Relaxed point defects in ScHf4N5 (R-3m)

Each is one defect in a periodic cell, named by the atoms that it adds and removes. Nearby atoms may have rearranged, and its site needn't be the most stable one. Unless it was free, the lattice is the bulk crystal's, which may come from another functional.

One Sc vacancy (Hf36N45Sc8), relaxed in r2SCAN:
89
Lattice="4.7945 8.3043 0 -9.589 0 0 0 -1.8454 13.0383" pbc="T T T"
Sc -6.438 0 0
Sc -3.151 0 0
Sc -4.794 2.767 0.015
Sc -3.22 5.579 0.003
Sc 3.22 5.579 0.003
N -4.794 0.92 1.323
N -6.394 3.692 1.326
N -3.195 3.692 1.326
N 0 3.682 1.32
N -1.605 6.463 1.316
N 1.605 6.463 1.316
N -7.923 0.962 1.395
N -1.666 0.962 1.395
N -4.794 6.379 1.393
Hf 0 1.805 2.536
Hf -3.232 7.4 2.537
Hf 3.232 7.4 2.537
Hf -6.372 1.855 2.62
Hf -3.217 1.855 2.62
Hf -4.794 4.592 2.62
Hf -1.607 4.609 2.592
Hf 1.607 4.609 2.592
Hf 0 7.391 2.593
N -6.403 -0.011 3.895
N -3.186 -0.011 3.895
N 0 0.002 3.884
N -4.794 2.771 3.928
N -1.583 2.766 3.895
N 1.583 2.766 3.895
N -3.191 5.548 3.897
N 0 5.535 3.889
N 3.191 5.548 3.897
Hf -7.989 0.921 5.206
Hf -4.794 0.927 5.22
Hf -1.6 0.921 5.206
Hf -6.386 3.688 5.227
Hf -3.203 3.688 5.227
Hf 0 3.696 5.208
Hf -4.794 6.46 5.208
Hf -1.594 6.461 5.219
Hf 1.594 6.461 5.219
N -7.994 -0.923 6.519
N -4.794 -0.923 6.519
N -1.595 -0.923 6.519
N -6.396 1.843 6.527
N -3.193 1.843 6.527
N 0 1.84 6.505
N -4.794 4.619 6.533
N -1.602 4.616 6.511
N 1.602 4.616 6.511
Hf -6.388 -0.002 7.82
Hf -3.201 -0.002 7.82
Hf 0 -0.002 7.83
Hf -4.794 2.763 7.83
Hf -1.591 2.771 7.812
Hf 1.591 2.771 7.812
Hf -3.195 5.538 7.833
Hf 0 5.532 7.818
Hf 3.195 5.538 7.833
N -7.986 0.911 9.141
N -4.794 0.924 9.149
N -1.603 0.911 9.141
N -6.377 3.693 9.143
N -3.212 3.693 9.143
N 0 3.688 9.11
N -1.608 6.47 9.143
N 1.608 6.47 9.143
N -4.794 6.457 9.154
Hf -4.794 -0.932 10.446
Hf -6.401 1.85 10.446
Hf -3.188 1.85 10.446
Hf 0 1.867 10.418
Hf -1.578 4.604 10.418
Hf 1.578 4.604 10.418
Hf -8.026 -0.941 10.501
Hf -1.563 -0.941 10.501
Hf -4.794 4.654 10.502
N 0 0.08 11.645
N -3.129 5.497 11.643
N 3.129 5.497 11.643
N -6.399 -0.004 11.722
N -3.19 -0.004 11.722
N -4.794 2.777 11.718
N -1.6 2.767 11.712
N 1.6 2.767 11.712
N 0 5.539 11.715
Sc -1.574 0.88 13.035
Sc 1.574 0.88 13.035
Sc 0 3.692 13.023

One Hf vacancy (Hf35N45Sc9), relaxed in r2SCAN:
89
Lattice="4.7945 8.3043 0 -9.589 0 0 0 -1.8454 13.0383" pbc="T T T"
Sc -6.395 0.006 0.001
Sc -3.194 0.006 0.001
Sc -4.794 2.769 0.006
Sc -6.387 5.534 0.014
Sc -3.202 5.534 0.014
N -7.998 0.921 1.326
N -4.794 0.919 1.319
N -1.591 0.921 1.326
N -6.396 3.688 1.33
N -3.193 3.688 1.33
N 0 3.682 1.311
N -4.794 6.469 1.34
N -1.6 6.464 1.312
N 1.6 6.464 1.312
Hf -6.383 1.848 2.603
Hf -3.206 1.848 2.603
Hf 0 1.845 2.603
Hf -4.794 4.603 2.607
Hf -1.589 4.62 2.594
Hf 1.589 4.62 2.594
Hf -3.192 7.38 2.604
Hf 0 7.371 2.599
Hf 3.192 7.38 2.604
N 0 5.532 3.846
N -6.412 0.01 3.912
N -3.177 0.01 3.912
N 0 0 3.91
N -4.794 2.771 3.919
N -1.598 2.751 3.91
N 1.598 2.751 3.91
N -3.214 5.544 3.915
N 3.214 5.544 3.915
Hf -4.794 0.915 5.216
Hf -6.399 3.692 5.217
Hf -3.19 3.692 5.217
Hf 0 3.737 5.175
Hf -1.556 6.437 5.174
Hf 1.556 6.437 5.174
Hf -8.027 0.905 5.276
Hf -1.562 0.905 5.276
Hf -4.794 6.504 5.275
N -4.794 -0.912 6.539
N -6.389 1.845 6.528
N -3.2 1.845 6.528
N 0 1.91 6.472
N -4.794 4.612 6.523
N -1.608 4.61 6.536
N 1.608 4.61 6.536
N -3.138 7.347 6.473
N 3.138 7.347 6.473
Hf -6.462 0 7.821
Hf -3.127 0 7.821
Hf -1.563 2.709 7.817
Hf 1.563 2.709 7.817
Hf 0 5.536 7.801
Hf -3.232 5.594 7.823
Hf 3.232 5.594 7.823
Hf -4.794 2.769 7.858
N -4.794 0.912 9.123
N -6.402 3.696 9.126
N -3.187 3.696 9.126
N 0 3.694 9.132
N -1.592 6.457 9.126
N 1.592 6.457 9.126
N -7.932 0.958 9.177
N -1.657 0.958 9.177
N -4.794 6.393 9.176
Hf -8.023 -0.907 10.381
Hf -4.794 -0.903 10.439
Hf -1.566 -0.907 10.381
Hf 0 1.805 10.38
Hf -1.616 4.607 10.434
Hf 1.616 4.607 10.434
Hf -6.366 1.86 10.478
Hf -3.223 1.86 10.478
Hf -4.794 4.585 10.475
N -6.4 -0.004 11.706
N -3.189 -0.004 11.706
N 0 0.002 11.702
N -1.588 2.766 11.701
N 1.588 2.766 11.701
N -3.195 5.542 11.706
N 0 5.533 11.693
N 3.195 5.542 11.706
N -4.794 2.771 11.763
Sc 0 -1.844 13.022
Sc -7.987 0.92 13.025
Sc -1.602 0.92 13.025
Sc 0 3.69 13.026
